Relaxed structures: I4/mmm Ba2ZrS4(001) on Fm-3m RbBr(100)

1 cell of Ba2ZrS4(001) on 1 of RbBr(100), with [100] along [011]; the film is strained by −2.2% and −2.2% in the plane and +1.4% along its normal. The learned potential PET-MAD placed the film on the substrate, for up to three pairs of terminations. DFT then relaxed up to 6 Å on each side of the interface, with the rest of the substrate held and the rest of the film rigid, and the same atoms of each slab alone.

The interface (6 Ba, 6 Br, 6 Rb, 12 S and 3 Zr atoms), relaxed in r2SCAN+rVV10:
33
Lattice="4.8483 0 0 0 4.8483 0 0 0 56" pbc="T T F"
Rb 2.424 2.425 7.27
Br 4.847 4.847 7.269
Rb 0.011 0.009 10.684
Br 2.419 2.424 10.692
Br 0 0 14.124
Rb 2.424 2.424 14.124
Rb 0 0 17.552
Br 2.424 2.424 17.552
Rb 2.422 2.406 20.999
Br 4.846 4.832 20.963
Rb 4.822 4.826 24.386
Br 2.398 2.4 24.492
S 4.819 4.811 27.559
Ba 2.394 2.389 27.883
Zr 4.816 4.811 30.141
S 4.821 2.386 30.155
S 2.393 4.809 30.155
Ba 2.396 2.387 32.447
S 4.818 4.811 32.764
S 2.393 2.387 35.54
Ba 4.82 4.811 35.857
Zr 2.393 2.386 38.148
S 4.816 2.389 38.148
S 2.401 4.811 38.146
Ba 4.82 4.811 40.438
S 2.394 2.386 40.755
S 4.818 4.811 43.53
Ba 2.396 2.387 43.847
S 4.822 2.383 46.13
S 2.393 4.807 46.131
Zr 4.819 4.807 46.166
Ba 2.399 2.385 48.325
S 4.816 4.807 48.732

The strained slab of I4/mmm Ba2ZrS4(001) alone (6 Ba, 12 S and 3 Zr atoms), relaxed in r2SCAN+rVV10:
21
Lattice="4.8483 0 0 0 4.8483 0 0 0 34.56" pbc="T T F"
S 4.819 4.812 6.679
Ba 2.4 2.388 7.077
Zr 4.819 4.812 9.248
S 4.824 2.388 9.293
S 2.396 4.813 9.293
Ba 2.397 2.39 11.581
S 4.819 4.814 11.898
S 2.395 2.389 14.674
Ba 4.821 4.814 14.991
Zr 2.394 2.389 17.282
S 4.818 2.391 17.282
S 2.403 4.813 17.28
Ba 4.821 4.814 19.572
S 2.395 2.389 19.889
S 4.819 4.814 22.664
Ba 2.397 2.39 22.981
S 4.824 2.386 25.264
S 2.395 4.81 25.265
Zr 4.82 4.81 25.3
Ba 2.4 2.387 27.459
S 4.818 4.81 27.866
